Relaxed point defects in Pt2GaSb (P-6m2)

Each is one defect in a periodic cell, named by the atoms that it adds and removes. Nearby atoms may have rearranged, and its site needn't be the most stable one. Unless it was free, the lattice is the bulk crystal's, which may come from another functional.

One Pt vacancy (Ga12Pt23Sb12), relaxed in r2SCAN:
47
Lattice="8.0171 0 -5.4207 -4.0085 6.943 -5.4207 4.0085 6.943 5.4207" pbc="T T T"
Sb 3.994 4.709 -8.144
Sb 5.95 8.047 -8.144
Sb 2.082 8.073 -8.144
Pt 4.009 6.943 -6.766
Pt 5.924 3.458 -6.73
Pt 0.033 7.027 -6.73
Pt 6.069 10.344 -6.73
Ga 4.001 2.318 -5.378
Ga 1.992 5.798 -5.406
Ga 6.009 5.769 -5.406
Ga 8.018 9.249 -5.378
Ga 0.007 9.262 -5.378
Ga 4.025 9.262 -5.406
Pt 6.111 3.43 -4.091
Pt 1.956 3.485 -4.084
Pt -0.085 6.878 -4.091
Pt 4.009 6.943 -4.105
Pt 8.029 6.894 -4.084
Pt 2.04 10.449 -4.084
Pt 5.999 10.52 -4.091
Sb 4.037 4.614 -2.762
Sb 1.977 8.083 -2.762
Sb 6.011 8.132 -2.762
Sb -0.019 4.62 -2.608
Sb 8.035 4.616 -2.608
Sb 4.01 11.593 -2.608
Pt 5.971 3.439 -1.305
Pt 2.052 3.482 -1.312
Pt 4.009 6.943 -1.338
Pt -0.008 6.996 -1.305
Pt 7.984 6.979 -1.312
Pt 1.99 10.368 -1.312
Pt 6.062 10.395 -1.305
Ga 0.007 2.244 -0.039
Ga 2.018 5.766 0.014
Ga 6.023 5.808 0.014
Ga 10.078 5.827 -0.039
Ga 3.985 9.255 0.014
Ga 1.94 12.757 -0.039
Pt 1.949 3.409 1.33
Pt 4.009 6.943 1.306
Pt 8.099 6.926 1.33
Pt 1.978 10.494 1.33
Sb 3.993 4.624 2.689
Sb 2.008 8.116 2.689
Sb 6.024 8.089 2.689
Pt 4.009 6.943 4.185

One Ga vacancy (Ga11Pt24Sb12), relaxed in r2SCAN:
47
Lattice="8.0171 0 -5.4207 -4.0085 6.943 -5.4207 4.0085 6.943 5.4207" pbc="T T T"
Pt 3.986 6.851 -9.541
Pt 5.922 3.498 -6.721
Pt 0.078 6.979 -6.745
Pt 3.995 6.951 -6.747
Pt 6.013 10.399 -6.747
Ga 4.009 9.257 -5.45
Ga -1.973 5.77 -5.417
Ga 2.022 5.776 -5.421
Ga 6.015 5.821 -5.424
Ga 0.03 9.238 -5.424
Pt 1.99 3.479 -4.095
Pt 5.945 3.537 -4.12
Pt 0.008 6.857 -4.096
Pt 4.019 6.959 -4.099
Pt 8.087 6.993 -4.096
Pt 2.013 10.397 -4.099
Pt 5.993 10.415 -4.099
Sb 6.039 1.189 -2.819
Sb 8.032 4.59 -2.819
Sb -2.045 8.106 -2.819
Sb 4.009 4.645 -2.71
Sb 1.983 8.088 -2.71
Sb 6.034 8.088 -2.71
Sb 0.014 11.563 -2.71
Sb 4.009 11.596 -2.71
Sb 8.003 11.563 -2.71
Sb 1.978 1.189 -2.602
Sb -0.015 4.59 -2.602
Sb 10.062 8.106 -2.602
Pt 2.073 3.537 -1.301
Pt 6.027 3.479 -1.326
Pt 8.009 6.857 -1.325
Pt -0.07 6.993 -1.325
Pt 3.998 6.959 -1.322
Pt 2.024 10.415 -1.322
Pt 6.004 10.397 -1.322
Ga 2.002 5.821 0.003
Ga 5.996 5.776 0
Ga 9.99 5.77 -0.003
Ga 7.987 9.238 0.003
Ga 0 9.277 0
Ga 4.009 9.257 0.029
Pt 2.095 3.498 1.301
Pt 4.022 6.951 1.326
Pt 7.939 6.979 1.325
Pt 2.004 10.399 1.326
Pt 4.031 6.851 4.12

One Sb vacancy (Ga12Pt24Sb11), relaxed in r2SCAN:
47
Lattice="8.0171 0 -5.4207 -4.0085 6.943 -5.4207 4.0085 6.943 5.4207" pbc="T T T"
Pt 3.985 6.935 -9.533
Sb 4.058 4.667 -8.139
Sb 2.062 8.124 -8.123
Pt 0.018 6.991 -6.754
Pt 6.017 3.431 -6.737
Pt 3.99 6.926 -6.729
Pt 6.008 10.439 -6.729
Ga 5.997 5.816 -5.471
Ga 4.043 9.256 -5.471
Ga 8.035 2.286 -5.37
Ga -1.989 5.816 -5.37
Ga 2.004 5.817 -5.421
Ga -0.034 9.256 -5.37
Ga 6.04 12.713 -5.421
Pt 1.95 3.497 -4.103
Pt 5.98 3.495 -4.104
Pt 0.018 6.926 -4.112
Pt 7.985 6.904 -4.088
Pt 3.991 6.991 -4.088
Pt 2.041 10.431 -4.104
Pt 6.063 10.406 -4.088
Sb 3.973 4.649 -2.71
Sb 8.025 4.566 -2.718
Sb -0.05 4.667 -2.703
Sb 1.946 8.124 -2.718
Sb 6.013 8.1 -2.681
Sb -0.008 11.509 -2.703
Sb 4.044 11.592 -2.71
Pt 1.954 3.463 -1.333
Pt 5.976 3.488 -1.317
Pt 0.023 6.935 -1.309
Pt 8.012 6.883 -1.317
Pt 3.959 6.977 -1.317
Pt 2.037 10.438 -1.317
Pt 6.067 10.44 -1.317
Ga -0.018 9.229 -0.05
Ga 1.977 5.77 0
Ga 6.013 5.792 0
Ga 4.014 9.254 0
Ga 8.012 9.254 0
Pt 2.009 3.496 1.309
Pt 4.013 6.883 1.317
Pt 8.066 6.977 1.317
Pt 2 10.374 1.317
Sb 2.004 8.059 2.71
Sb 6.013 8.1 2.681
Pt 4.041 6.904 4.088
